Relaxed point defects in AgZn3GaS5 (P1)

Each is one defect in a periodic cell, named by the atoms that it adds and removes. Nearby atoms may have rearranged, and its site needn't be the most stable one. Unless it was free, the lattice is the bulk crystal's, which may come from another functional.

One Ag vacancy (Ag7Ga8S40Zn24), relaxed in r2SCAN:
79
Lattice="6.336 -3.3391 9.6362 -0.0058 -6.6771 19.2759 12.6616 -20.0115 19.2786" pbc="T T T"
S 0.901 -1.135 2.058
S 3.982 -6.686 7.65
Zn 3.198 -4.483 7.742
S 4.008 -6.585 11.424
Zn 6.348 -6.617 11.537
Ga 3.176 -4.47 11.579
S 7.23 -11.145 11.681
S 0.889 -4.467 11.702
Zn 6.351 -10.085 13.534
Ag 3.136 -7.783 13.486
S 6.946 -7.808 13.492
S 7.17 -11.223 15.446
Zn 9.574 -11.239 15.408
Ga 6.34 -6.709 15.404
S 4.056 -6.654 15.571
S 7.185 -7.849 17.183
S 10.314 -16.68 17.308
Zn 9.545 -14.463 17.329
S 3.978 -10.016 17.303
Zn 6.323 -10.032 17.336
Zn 3.192 -7.814 17.404
Zn 9.462 -11.067 19.219
Ag 12.652 -19.97 19.272
S 10.125 -13.327 19.32
Ag 12.649 -13.322 19.253
S 7.161 -10.949 19.267
S 10.368 -16.598 21.069
S 4.007 -9.909 21.072
Zn 12.723 -16.672 21.237
Ga 9.508 -14.498 21.198
Zn 6.34 -9.957 21.175
S 7.22 -14.497 21.327
Ga 3.194 -7.779 21.256
Ag 9.471 -17.784 23.122
S 13.434 -17.809 23.142
S 10.34 -13.521 23.103
Ag 3.128 -11.117 23.124
S 6.95 -11.147 23.129
Zn 12.709 -20.005 23.171
Zn 6.331 -13.417 23.171
Zn 15.902 -21.126 25.013
Ga 12.701 -16.762 24.997
Ga 6.334 -10.051 25.04
S 13.497 -21.213 25.085
S 7.153 -14.566 25.083
Zn 9.541 -14.522 25.058
S 10.41 -16.671 25.203
S 4.055 -9.977 25.202
S 13.521 -17.849 26.827
S 7.179 -11.186 26.822
S 10.315 -20.018 26.962
Zn 12.66 -20.022 26.991
Zn 9.524 -17.82 27.027
Zn 6.317 -13.368 26.978
Ag 12.637 -23.314 28.901
Zn 15.791 -21.06 28.87
S 13.49 -20.949 28.919
Ag 12.64 -16.658 28.895
Zn 9.463 -14.404 28.879
S 7.159 -14.29 28.905
S 16.46 -23.328 28.972
S 10.12 -16.668 28.983
S 10.29 -19.992 30.823
Zn 12.599 -19.982 30.825
Ga 9.523 -17.882 30.856
S 10.332 -16.847 32.744
S 16.69 -23.519 32.751
Zn 12.595 -23.389 32.805
S 13.304 -21.15 32.766
S 13.484 -24.547 34.716
Zn 15.874 -24.496 34.71
S 10.347 -20.077 34.727
Ga 12.603 -20.083 34.667
S 13.511 -21.188 36.448
Zn 12.647 -23.361 36.636
S 13.501 -24.289 38.549
S 16.454 -26.661 38.618
Zn 15.813 -24.377 38.569
S 16.62 -26.732 42.381

One S vacancy (Ag8Ga8S39Zn24), relaxed in r2SCAN:
79
Lattice="6.336 -3.3391 9.6362 -0.0058 -6.6771 19.2759 12.6616 -20.0115 19.2786" pbc="T T T"
S 0.888 -1.145 2.074
S 3.989 -6.671 7.658
Zn 3.195 -4.463 7.734
S 4.006 -6.581 11.437
Zn 6.348 -6.633 11.541
Ga 3.18 -4.469 11.6
S 7.247 -11.179 11.716
S 0.892 -4.479 11.729
Zn 6.353 -10.096 13.539
Ag 3.127 -7.783 13.501
S 6.937 -7.819 13.5
Zn 9.566 -11.195 15.422
Ga 6.339 -6.718 15.405
S 7.163 -11.219 15.466
S 4.055 -6.659 15.594
S 7.185 -7.861 17.173
S 10.308 -16.669 17.318
Zn 9.528 -14.46 17.321
S 3.964 -10.045 17.352
Zn 6.308 -10.034 17.364
Zn 3.184 -7.83 17.417
Zn 9.452 -11.05 19.228
Ag 12.639 -13.372 19.3
S 10.108 -13.323 19.308
S 7.153 -10.958 19.282
Ag 6.308 -6.718 19.262
S 10.308 -16.6 21.074
S 4.006 -9.913 21.102
Zn 12.643 -16.63 21.238
Ga 9.488 -14.482 21.194
Zn 6.344 -9.969 21.188
Ga 3.166 -7.801 21.232
S 7.187 -14.479 21.339
Ag 9.44 -17.785 23.143
S 13.445 -17.795 23.118
S 10.332 -13.529 23.105
Ag 3.122 -11.178 23.139
S 6.937 -11.159 23.148
Zn 12.703 -20.007 23.177
Zn 6.297 -13.416 23.203
Zn 15.885 -21.073 25.016
Ga 12.709 -16.749 25.002
S 13.488 -21.207 25.095
S 7.159 -14.559 25.101
Zn 9.558 -14.525 25.075
Ga 6.326 -10.057 25.051
S 10.416 -16.688 25.218
S 4.043 -9.936 25.182
S 13.517 -17.855 26.815
S 7.172 -11.182 26.833
S 10.297 -20.027 27.05
Zn 12.643 -20.009 26.995
Zn 6.329 -13.363 27.013
Zn 9.53 -17.812 27.068
Ag 18.959 -23.317 28.921
Zn 15.747 -21.061 28.872
S 13.425 -20.969 28.929
Ag 12.591 -16.661 28.871
Zn 9.455 -14.482 28.94
S 7.157 -14.318 28.922
S 16.431 -23.319 28.983
S 10.093 -16.791 29.076
Zn 12.736 -19.985 30.859
Ga 9.56 -18.19 30.902
Ag 10.025 -20.604 31.693
S 10.316 -16.909 32.722
S 16.683 -23.512 32.789
Zn 12.613 -23.424 32.826
S 13.246 -21.152 32.79
S 13.477 -24.547 34.74
S 10.338 -20.067 34.674
Ga 12.612 -20.049 34.708
Zn 15.876 -24.503 34.759
S 13.508 -21.187 36.448
Zn 12.649 -23.352 36.661
S 16.447 -26.643 38.641
Zn 15.775 -24.38 38.646
S 13.484 -24.275 38.592
S 16.611 -26.641 42.324
